Relaxed structures: I4/mmm WSi2(001) on Fm-3m Cu(100)

8 cells of WSi2(001) on 13 of Cu(100), with [1-10] along [015]; the film is strained by +0.4% and +0.4% in the plane and +0.0% along its normal. The learned potential PET-MAD placed the film on the substrate, for up to three pairs of terminations. DFT then relaxed up to 6 Å on each side of the interface, with the rest of the substrate held and the rest of the film rigid, and the same atoms of each slab alone.

The interface (91 Cu, 48 Si and 24 W atoms), relaxed in r2SCAN+rVV10:
163
Lattice="-7.5718 -5.0479 0 5.0479 -7.5718 0 0 0 35.84" pbc="T T F"
Cu -2.524 -10.097 6.636
Cu 0 -10.097 6.636
Cu -5.048 -7.573 6.636
Cu -2.524 -7.573 6.636
Cu 0 -7.573 6.636
Cu 2.524 -7.573 6.636
Cu -5.048 -5.049 6.636
Cu -2.524 -5.049 6.636
Cu 0 -5.049 6.636
Cu 2.524 -5.049 6.636
Cu -2.524 -2.525 6.636
Cu 0 -2.525 6.636
Cu 0 -0.001 6.636
Cu -1.263 -11.359 8.354
Cu -3.787 -8.835 8.354
Cu -1.263 -8.835 8.354
Cu 1.261 -8.835 8.354
Cu -6.31 -6.311 8.354
Cu -3.787 -6.311 8.354
Cu -1.263 -6.311 8.354
Cu 1.261 -6.311 8.354
Cu 3.785 -6.311 8.354
Cu -3.787 -3.787 8.354
Cu -1.263 -3.787 8.354
Cu 1.261 -3.787 8.354
Cu -1.263 -1.263 8.354
Cu -2.523 -10.095 10.132
Cu 0.001 -10.095 10.132
Cu -5.047 -7.571 10.132
Cu -2.523 -7.571 10.132
Cu 0.001 -7.571 10.132
Cu 2.525 -7.571 10.132
Cu -7.571 -5.047 10.132
Cu -5.047 -5.047 10.132
Cu -2.523 -5.047 10.132
Cu 0.001 -5.047 10.132
Cu 2.525 -5.047 10.132
Cu -2.523 -2.523 10.132
Cu 0.001 -2.523 10.132
Cu -1.262 -11.358 11.885
Cu -3.786 -8.834 11.885
Cu -1.262 -8.834 11.885
Cu 1.262 -8.834 11.885
Cu -6.31 -6.31 11.885
Cu -3.786 -6.31 11.885
Cu -1.262 -6.31 11.885
Cu 1.262 -6.31 11.885
Cu 3.786 -6.31 11.885
Cu -3.786 -3.786 11.885
Cu -1.262 -3.786 11.885
Cu 1.262 -3.786 11.885
Cu -1.262 -1.262 11.885
Cu -2.542 -5.085 13.648
Cu 2.564 -5.07 13.647
Cu -5.028 -5.005 13.649
Cu -2.546 -12.566 13.654
Cu -2.517 -10.069 13.703
Cu -0.025 -10.088 13.707
Cu -4.994 -7.552 13.653
Cu -2.495 -7.576 13.703
Cu -0.005 -7.599 13.707
Cu 2.484 -7.556 13.65
Cu 0.017 -5.102 13.655
Cu -2.579 -2.543 13.656
Cu -0.003 -2.525 13.66
Cu -6.279 -6.215 15.304
Cu -1.301 -3.877 15.316
Cu 1.353 -3.824 15.304
Cu -1.356 -1.23 15.315
Cu -1.291 -11.312 15.496
Cu 1.22 -8.864 15.505
Cu -3.74 -8.808 15.489
Cu -1.235 -6.352 15.499
Cu 1.301 -6.35 15.504
Cu -3.744 -6.267 15.496
Cu 3.748 -6.274 15.504
Cu -3.822 -3.82 15.512
Cu -1.261 -8.832 15.602
Cu 0.009 -2.527 16.787
Cu -5.187 -7.428 17.109
Cu 0.146 -4.903 17.129
Cu -0.147 -0.153 17.139
Cu -2.365 -2.669 17.157
Cu 2.448 -7.759 17.342
Cu -2.335 -5.126 17.348
Cu -5.253 -4.977 17.332
Cu 2.6 -4.844 17.337
Cu -2.475 -10.208 17.424
Cu 0.109 -10.047 17.432
Cu -2.647 -7.625 17.426
Cu -0.054 -7.452 17.434
Si -1.274 -8.818 19.021
Si -0.029 -2.503 19.017
Si -1.905 -11.89 19.067
Si 1.792 -9.437 19.067
Si -4.36 -8.18 19.066
Si 2.501 -6.293 19.088
Si -0.649 -5.738 19.067
Si -3.808 -5.018 19.088
W -0.026 -10.704 20.329
W -3.175 -10.068 20.323
W 3.767 -8.178 20.279
W 0.611 -7.556 20.329
W -2.537 -6.919 20.323
W -5.697 -6.289 20.277
W 1.241 -4.397 20.277
W -1.916 -3.764 20.278
Si -1.919 -11.982 21.575
Si 1.89 -9.448 21.576
Si -1.284 -8.811 21.577
Si -4.451 -8.176 21.574
Si 2.505 -6.287 21.58
Si -0.647 -5.641 21.575
Si -3.806 -5.028 21.58
Si -0.02 -2.502 21.556
Si -0.024 -10.701 22.889
Si -3.171 -10.07 22.887
Si 3.766 -8.181 22.877
Si 0.607 -7.553 22.889
Si -2.54 -6.922 22.887
Si -5.7 -6.288 22.876
Si 1.241 -4.394 22.876
Si -1.913 -3.763 22.877
W -1.913 -11.966 24.185
W 1.873 -9.443 24.185
W -1.282 -8.812 24.185
W -4.437 -8.181 24.185
W 2.504 -6.288 24.185
W -0.651 -5.657 24.185
W -3.806 -5.026 24.185
W -0.02 -2.502 24.185
Si -0.019 -10.705 25.471
Si -3.174 -10.074 25.471
Si 3.767 -8.181 25.471
Si 0.612 -7.55 25.471
Si -2.543 -6.919 25.471
Si -5.697 -6.288 25.471
Si 1.243 -4.395 25.471
Si -1.912 -3.764 25.471
Si -1.909 -11.968 26.773
Si 1.877 -9.444 26.773
Si -1.278 -8.813 26.773
Si -4.433 -8.182 26.773
Si 2.508 -6.289 26.773
Si -0.647 -5.658 26.773
Si -3.802 -5.027 26.773
Si -0.016 -2.503 26.773
W -0.017 -10.705 28.025
W -3.172 -10.074 28.025
W 3.769 -8.181 28.025
W 0.614 -7.55 28.025
W -2.541 -6.919 28.025
W -5.696 -6.288 28.025
W 1.245 -4.396 28.025
W -1.91 -3.764 28.025
Si -1.907 -11.967 29.29
Si 1.879 -9.443 29.29
Si -1.276 -8.812 29.29
Si -4.431 -8.181 29.29
Si 2.51 -6.288 29.29
Si -0.645 -5.657 29.29
Si -3.8 -5.026 29.29
Si -0.014 -2.502 29.29

The strained slab of I4/mmm WSi2(001) alone (48 Si and 24 W atoms), relaxed in r2SCAN+rVV10:
72
Lattice="-7.5718 -5.0479 0 5.0479 -7.5718 0 0 0 24" pbc="T T F"
Si -1.915 -11.965 6.905
Si 1.871 -9.441 6.905
Si -1.284 -8.81 6.906
Si -4.439 -8.179 6.905
Si 2.502 -6.286 6.905
Si -0.653 -5.655 6.905
Si -3.808 -5.024 6.906
Si -0.022 -2.5 6.906
W -0.022 -10.703 8.14
W -3.177 -10.072 8.14
W 3.764 -8.179 8.14
W 0.609 -7.548 8.14
W -2.546 -6.917 8.14
W -5.701 -6.286 8.14
W 1.24 -4.393 8.14
W -1.915 -3.762 8.14
Si -1.915 -11.965 9.404
Si 1.871 -9.441 9.404
Si -1.284 -8.81 9.404
Si -4.439 -8.179 9.404
Si 2.502 -6.286 9.404
Si -0.653 -5.655 9.404
Si -3.808 -5.024 9.404
Si -0.022 -2.5 9.404
Si -0.023 -10.702 10.702
Si -3.177 -10.071 10.702
Si 3.763 -8.178 10.702
Si 0.609 -7.547 10.702
Si -2.546 -6.916 10.702
Si -5.701 -6.285 10.702
Si 1.239 -4.392 10.702
Si -1.915 -3.761 10.702
W -1.916 -11.964 12
W 1.87 -9.44 12
W -1.285 -8.809 12
W -4.44 -8.178 12
W 2.501 -6.285 12
W -0.654 -5.654 12
W -3.809 -5.023 12
W -0.023 -2.499 12
Si -0.021 -10.703 13.285
Si -3.176 -10.072 13.285
Si 3.765 -8.179 13.285
Si 0.61 -7.548 13.285
Si -2.545 -6.917 13.285
Si -5.7 -6.286 13.285
Si 1.241 -4.393 13.285
Si -1.914 -3.762 13.285
Si -1.912 -11.966 14.588
Si 1.874 -9.442 14.588
Si -1.281 -8.811 14.588
Si -4.436 -8.18 14.588
Si 2.505 -6.287 14.588
Si -0.65 -5.656 14.588
Si -3.805 -5.025 14.588
Si -0.019 -2.501 14.588
W -0.019 -10.703 15.84
W -3.174 -10.072 15.84
W 3.767 -8.179 15.84
W 0.612 -7.548 15.84
W -2.543 -6.917 15.84
W -5.698 -6.286 15.84
W 1.243 -4.393 15.84
W -1.912 -3.762 15.84
Si -1.91 -11.965 17.105
Si 1.876 -9.441 17.105
Si -1.279 -8.81 17.105
Si -4.434 -8.179 17.105
Si 2.507 -6.286 17.105
Si -0.648 -5.655 17.105
Si -3.803 -5.024 17.105
Si -0.017 -2.5 17.105
